Relaxed structures: amorphous As40Te60

A learned potential made each cell by melting and quenching, and set its density. DFT then relaxed only the atoms.

A cell of the glass (32 As and 48 Te atoms), relaxed in r2SCAN-D3:
80
Lattice="13.7321 0 0 0 13.7321 0 0 0 13.7321" pbc="T T T"
Te 7.862 9.871 0.247
Te 0.538 3.525 0.579
As 5.894 6.819 0.71
As 11.887 2.39 0.96
Te 2.278 13.411 1.032
Te 9.831 8.181 1.266
As 13.447 8.106 1.466
As 7.459 1.458 1.609
As 5.771 9.121 1.694
As 11.753 9.954 1.7
Te 2.016 9.405 1.768
Te 3.996 5.546 1.902
Te 13.379 13.107 1.917
As 8.31 12.909 2.358
Te 8.128 5.13 2.505
As 5.357 1.083 2.838
As 8.855 2.683 3.207
Te 1.239 3.19 3.321
As 11.549 5.589 3.595
Te 13.573 7.199 4.003
Te 6.931 8.516 3.964
Te 10.344 13.451 4.103
As 5.442 3.136 4.195
Te 6.451 12.775 4.19
Te 4.34 7.489 4.33
Te 12.448 3.142 4.463
As 13.59 13.239 4.581
Te 2.628 12.43 4.686
Te 9.468 10.948 4.805
Te 12.925 10.736 5.012
As 7.729 5.41 5.094
As 7.633 2.85 5.327
As 2.933 5.234 5.662
Te 10.17 6.386 5.68
As 1.681 10.102 5.693
As 3.619 2.656 5.837
Te 3.629 13.547 7.012
Te 10.71 3.395 7.134
Te 0.678 5.015 7.088
Te 4.288 8.911 7.098
Te 7.471 11.353 7.556
Te 0.186 0.825 7.734
As 4.219 5.879 7.669
Te 6.948 8.395 7.706
Te 11.064 0.664 7.768
As 1.066 10.903 7.979
Te 10.71 10.251 8.142
Te 7.755 0.545 8.205
Te 4.566 3.172 8.204
Te 13.135 8.852 8.302
Te 8.295 4.193 8.576
As 2.065 6.417 8.816
As 9.45 6.562 9.026
Te 3.175 10.283 9.452
Te 11.922 5.682 9.604
As 7.308 11.005 10.147
Te 0.534 13.265 10.144
Te 4.383 0.982 10.47
As 2.765 4.889 10.65
As 9.701 10.3 10.655
As 7.832 13.425 10.685
Te 0.678 3.368 10.806
As 10.204 12.744 10.817
As 6.414 5.321 10.935
Te 10.831 2.233 11.09
Te 0.942 8.395 11.394
Te 8.48 6.847 11.466
As 1.994 1.212 11.582
Te 4.83 7.462 11.963
Te 12.492 6.773 12.119
As 2.413 6.488 12.537
Te 4.514 10.874 12.714
As 12.248 0.784 12.862
Te 6.731 3.699 12.998
Te 12.163 10.809 12.968
Te 5.162 13.502 13.02
Te 10.306 3.96 13.233
As 10.478 12.816 13.265
As 1.929 11.102 13.495
Te 3.998 3.322 13.717

A cell of the glass (32 As and 48 Te atoms), relaxed in r2SCAN-D3:
80
Lattice="13.7321 0 0 0 13.7321 0 0 0 13.7321" pbc="T T T"
As 9.907 0.916 0.2
Te 3.467 11.393 0.226
Te 13.141 5.07 0.795
Te 5.941 5.054 0.891
Te 9.884 8.666 1.045
As 13.445 8.695 1.217
As 8.104 2.206 1.335
As 6.25 0.534 1.398
As 10.731 11.157 1.433
Te 2.028 13.589 1.353
As 2.161 8.534 1.6
Te 12.018 1.398 1.688
Te 1.959 4.408 1.732
Te 7.139 12.038 2.512
Te 12.995 10.831 2.712
Te 9.707 4.566 2.826
Te 5.817 8.877 3.03
As 12.284 4.721 3.285
Te 2.25 6.591 3.39
Te 5.45 4.258 3.509
As 3.339 13.331 3.578
As 8.714 2.244 3.72
As 9.827 7.909 3.659
Te 10.604 0.399 3.784
As 3.059 2.026 4.107
Te 6.939 6.549 4.08
Te 12.316 7.208 4.266
Te 0.519 1.618 4.648
Te 2.123 9.619 4.598
As 4.647 10.516 4.779
Te 9.71 10.224 4.92
As 1.287 12.765 4.903
Te 6.206 13.693 5.389
Te 2.909 4.726 6.392
As 3.426 2.151 6.555
As 0.209 4.496 6.588
As 11.694 9.733 6.569
As 5.909 2.266 6.724
Te 10.776 4.81 6.674
Te 5.939 9.434 6.755
Te 1.016 8.428 6.892
Te 8.469 12.992 6.927
Te 12.428 12.247 6.989
Te 11.319 2.136 7.087
Te 2.824 12.594 7.068
Te 6.2 5.234 7.905
Te 8.452 7.144 8.02
As 0.011 2.541 8.152
As 3.178 7.697 8.165
As 13.549 5.982 8.55
Te 8.909 1.358 8.631
As 5.229 11.137 8.642
As 1.189 11.222 8.628
Te 9.947 9.721 8.665
Te 5.789 1.489 9.278
As 2.809 3.957 9.703
As 6.469 7.892 9.695
As 1.921 6.275 9.792
As 12.803 4.026 9.935
Te 3.208 9.823 9.906
Te 11.86 12.186 9.914
As 6.63 3.937 10.16
Te 7.174 10.402 10.288
Te 0.728 13.095 10.462
As 9.904 6.2 10.583
Te 13.053 8.14 11.152
As 10.521 8.566 11.158
As 4.58 4.765 11.255
Te 1.014 3.623 11.634
Te 7.574 6.682 11.781
Te 4.332 12.983 11.885
Te 10.463 2.561 11.975
As 0.301 9.923 12.848
As 6.755 13.58 12.792
Te 5.003 8.749 12.858
Te 2.63 7.356 13.045
Te 12.163 11.797 13.019
Te 4.841 2.952 13.149
Te 10.197 5.104 13.123
Te 7.593 11.199 13.592

A cell of the glass (32 As and 48 Te atoms), relaxed in r2SCAN-D3:
80
Lattice="13.7321 0 0 0 13.7321 0 0 0 13.7321" pbc="T T T"
As 5.76 9.644 0.056
Te 4.456 4.465 0.186
As 6.405 7.29 0.289
Te 0.267 12.342 0.451
As 7.478 1.492 0.972
As 12.869 7.711 0.985
As 2.853 8.078 1.035
Te 5.672 13.296 0.973
Te 8.18 10.618 1.052
Te 11.108 5.668 1.231
As 1.156 6.393 1.602
Te 12.125 1.414 1.822
As 13.379 3.726 1.832
As 4.651 6.562 1.899
Te 10.858 11.695 2.315
Te 2.184 2.656 2.356
Te 6.479 3.447 2.504
Te 2.077 12.152 2.562
Te 8.386 8.662 3.036
Te 12.735 8.914 3.292
Te 9.441 0.019 3.557
Te 5.639 9.093 3.688
As 13.063 0.385 4.05
As 1.791 0.596 3.978
Te 10.687 5.367 3.97
As 0.751 6.977 3.997
As 13.125 4.373 4.263
Te 2.939 4.497 4.365
As 5.465 0.12 4.453
Te 2.458 8.876 4.652
As 7.512 12.343 4.678
Te 8.012 2.725 4.813
As 12.292 2.302 5.345
Te 6.893 5.795 5.564
Te 4.239 11.814 5.621
Te 10.232 10.421 5.675
As 3.612 7.037 6.142
As 5.832 8.171 6.181
As 6.261 1.498 6.389
Te 12.662 11.632 6.411
As 8.067 13.573 6.774
Te 2.333 13.081 7.245
Te 2.652 3.52 7.344
Te 10.551 4.512 7.296
Te 13.572 6.852 7.361
Te 0.11 2.279 7.534
Te 9.687 7.325 7.747
Te 6.147 5.006 8.047
Te 11.317 13.515 8.123
Te 9.278 10.279 8.315
Te 2.35 7.421 8.466
Te 6.8 12.005 8.473
As 12.737 4.721 8.646
As 2.19 11.012 8.928
Te 5.037 0.513 9.212
Te 13.077 10.203 9.312
Te 9.14 1.761 9.553
Te 8.04 6.465 9.694
Te 4.663 9.593 9.652
Te 2.823 2.907 10.208
As 12.384 12.523 10.391
As 1.895 12.641 10.757
As 10.529 3.759 10.918
As 4.308 12.732 11.217
As 7.903 0.39 11.408
Te 6.82 9.623 11.407
As 10.345 11.555 11.415
Te 12.224 6.302 11.544
Te 12.479 2.172 11.846
Te 0.856 4.051 11.844
As 13.692 9.382 11.803
As 5.195 6.249 12.125
Te 10.117 8.061 12.066
Te 2.813 7.379 12.224
As 6.902 2.388 12.489
As 1.754 10.947 12.566
Te 8.923 4.039 12.988
As 11.599 10.073 13.015
Te 3.784 0.761 13.093
Te 9.863 13.533 13.091

A cell of the glass (32 As and 48 Te atoms), relaxed in r2SCAN-D3:
80
Lattice="13.7321 0 0 0 13.7321 0 0 0 13.7321" pbc="T T T"
As 3.063 5.866 0.041
Te 4.063 8.316 0.088
Te 0.515 6.614 0.228
As 8.354 3.329 0.271
Te 6.764 11.231 0.343
Te 0.777 13.709 0.435
As 7.761 8.758 0.715
As 9.146 12.189 0.86
Te 11.792 8.501 1.241
Te 10.043 6.161 1.307
Te 12.853 11.41 1.483
Te 2.198 2.662 1.577
Te 3.158 11.506 2.122
As 10.687 1.307 2.263
Te 5.467 0.217 2.396
Te 3.652 5.008 2.427
Te 12.138 3.471 2.521
Te 9.306 9.978 2.459
Te 7.126 3.405 2.57
Te 6.416 7.607 2.705
As 1.728 9.335 2.88
As 0.608 2.757 3.684
Te 8.865 6.722 3.717
As 0.28 0.265 3.88
As 8.931 2.074 3.88
As 4.955 10.944 3.933
As 0.156 10.973 3.915
Te 7.624 13.458 4.02
Te 0.707 6.373 4.162
As 11.548 13.666 4.156
As 3.636 0.631 4.251
Te 3.497 8.838 4.727
Te 11.939 9.357 4.832
Te 4.232 2.97 5.281
Te 11.942 5.77 5.455
As 4.529 12.63 5.803
Te 8.012 9.291 6.096
Te 11.133 1.564 6.194
As 1.074 0.528 6.255
Te 5.824 5.983 6.254
Te 2.134 11.898 6.622
Te 1.813 6.192 6.747
As 6.458 2.087 6.842
As 13.581 4.453 7.087
Te 8.072 11.757 7.344
Te 9.142 4.977 7.405
Te 12.976 9.208 7.44
Te 12.681 13.547 7.633
As 6.664 7.92 7.891
As 4.511 1.106 8.054
As 6.62 4.242 8.106
Te 4.581 9.496 8.147
Te 8.567 1.092 8.748
As 10.87 3.609 8.853
Te 10.672 9.03 8.908
Te 3.45 3.39 8.992
As 10.169 11.645 8.959
As 12.517 5.476 9.076
As 5.552 13.643 9.981
Te 2.687 6.662 10.416
Te 0.104 11.794 10.526
As 6.887 1.84 10.601
As 5.157 10.045 10.647
Te 0.113 3.904 10.734
Te 8.374 5.846 10.859
Te 7.735 9.391 10.863
As 8.714 11.856 10.945
As 9.741 3.601 11.059
As 4.92 7.684 11.404
As 0.537 7.893 11.582
Te 3.765 2.954 11.727
Te 3.609 0.217 11.755
As 13.553 0.378 11.779
Te 1.75 10.196 12.147
Te 11.282 8.65 12.19
Te 10.932 0.61 12.274
Te 11.795 4.2 12.568
As 10.575 11.699 12.59
Te 7.478 0.945 13.036
Te 6.802 5.232 13.045

A cell of the glass (32 As and 48 Te atoms), relaxed in r2SCAN-D3:
80
Lattice="13.7321 0 0 0 13.7321 0 0 0 13.7321" pbc="T T T"
Te 6.342 9.819 0.134
As 5.278 13.33 0.248
Te 8.351 4.619 0.317
Te 9.714 12.876 0.283
Te 10.093 8.486 0.357
As 5.878 5.52 0.529
As 13.466 7.575 0.604
Te 2.694 10.37 0.582
Te 2.335 7.111 0.781
Te 2.892 0.519 0.875
As 11.986 11.878 1.07
Te 1.508 4.447 1.444
As 9.044 10.544 1.757
Te 13.297 0.319 1.875
As 12.846 5.466 1.888
As 0.767 10.457 2.337
As 7.055 1.8 2.423
Te 11.184 2.41 2.671
Te 5.873 8.778 2.663
Te 6.138 13.057 2.723
As 4.864 2.78 3.042
Te 5.397 5.352 3.072
As 10.846 11.488 3.223
Te 9.187 4.497 3.401
As 1.28 12.685 3.434
Te 8.484 8.525 3.772
Te 11.702 9.127 3.988
Te 2.202 9.053 4.117
As 13.335 6.412 4.192
Te 1.691 4.988 5.031
As 8.406 2.606 5.185
As 3.689 11.068 5.158
Te 10.722 1.288 5.257
Te 0.572 1.738 5.33
Te 7.903 11.366 5.402
Te 4.9 2.976 5.664
Te 11.421 5.414 5.704
As 13.672 9.462 5.712
As 5.763 9.716 5.671
Te 0.066 12.17 5.728
Te 3.169 0.899 6.021
Te 4.44 6.973 6.549
Te 6.801 13.607 6.752
Te 8.116 6.518 7.055
As 1.979 7.322 7.415
Te 8.56 3.825 7.594
Te 2.754 11.075 7.611
As 1.345 4.974 7.687
Te 9.143 9.738 7.838
Te 12.729 6.166 8.022
As 5.304 10.315 8.149
As 10.475 11.975 8.186
As 5.999 6.591 8.633
Te 1.379 1.254 8.797
Te 11.694 2.007 8.849
Te 12.752 10.861 8.936
As 5.843 12.595 8.968
Te 5.299 2.061 9.776
As 6.462 8.773 9.793
Te 9.229 1.511 10
Te 2.232 7.947 10.013
Te 9.872 8.091 10.123
As 9.869 12.762 10.499
As 13.217 0.794 10.595
As 3.063 1.203 10.825
Te 1.468 5.387 11.043
Te 7.413 12.067 11.03
Te 3.434 12.32 11.052
As 5.107 4.28 11.24
Te 7.649 5.011 11.258
Te 11.108 5.34 11.631
Te 4.69 8.469 11.709
Te 12.745 10.794 11.69
As 13.164 6.857 11.935
As 10.202 9.959 11.917
Te 0.263 2.586 12.384
As 1.7 12.506 13.064
Te 11.375 2.966 13.206
As 4.73 3.41 13.542
As 6.589 1.75 13.692

A cell of the glass (32 As and 48 Te atoms), relaxed in r2SCAN-D3:
80
Lattice="13.7321 0 0 0 13.7321 0 0 0 13.7321" pbc="T T T"
Te 8.161 11.612 0.049
Te 11.3 0.236 0.15
As 13.445 9.656 0.123
As 12.255 2.71 0.185
Te 5.5 13.137 0.62
Te 1.523 11.482 0.811
Te 0.748 1.584 1.005
Te 4.76 6.127 1.05
As 11.537 10.811 1.299
Te 8.166 2.386 1.591
Te 2.083 7.306 1.627
Te 1.675 4.069 1.808
Te 4.068 1.468 1.934
As 9.613 0.283 2.249
As 11.339 3.622 2.356
Te 12.805 6.999 2.409
As 10.222 8.976 2.361
Te 4.801 10.094 2.582
Te 8.478 5.912 2.784
As 2.154 9.781 2.754
Te 8.183 10.648 2.884
As 5.992 6.712 3.276
As 13.376 4.583 3.41
Te 12.645 11.443 3.618
Te 11.283 1.468 3.849
As 3.298 13.582 3.877
As 5.64 12.799 4.276
As 5.574 4.538 4.398
As 11.071 9.62 4.67
As 8.043 4.431 4.932
Te 12.901 7.755 5.23
As 5.074 9.381 5.226
As 0.822 2.41 5.432
Te 7.081 0.972 5.496
As 3.23 1.738 5.489
Te 7.684 9.343 5.53
Te 2.261 5.895 5.591
As 4.782 5.831 6.352
As 5.258 11.556 6.394
As 7.748 6.178 6.679
Te 2.651 11.791 6.704
Te 9.185 12.405 6.869
Te 10.858 4.27 7.032
As 1.54 3.948 7.201
As 10.121 6.763 7.155
Te 0.051 0.944 7.522
As 2.73 0.497 7.644
Te 13.375 10.763 7.751
Te 5.907 0.916 8.032
Te 10.306 0.901 8.122
Te 4.949 3.872 8.103
As 7.667 4.216 8.199
Te 5.521 8.65 8.279
Te 10.637 10.523 8.371
As 13.166 4.358 8.54
Te 13.212 6.994 8.582
Te 3.014 7.675 9.196
Te 9.515 7.255 9.688
Te 7.645 10.138 9.847
As 0.796 11.027 10.12
As 8.738 1.64 10.389
As 7.854 5.374 10.412
Te 6.478 12.539 10.459
As 4.006 11.569 10.585
Te 0.786 13.603 10.731
Te 4.069 1.702 10.762
Te 10.681 0 10.891
Te 1.063 4.108 11.145
Te 9.832 3.801 11.245
Te 4.043 6.045 11.205
As 5.779 8.099 11.394
Te 12.401 10.309 11.502
Te 0.15 6.63 11.573
As 3.081 13.348 12.109
Te 4.06 9.787 12.494
Te 5.573 3.102 12.624
Te 9.389 9.371 12.739
As 7.216 1.126 13.224
Te 11.74 6.457 13.263
Te 7.19 7.624 13.584
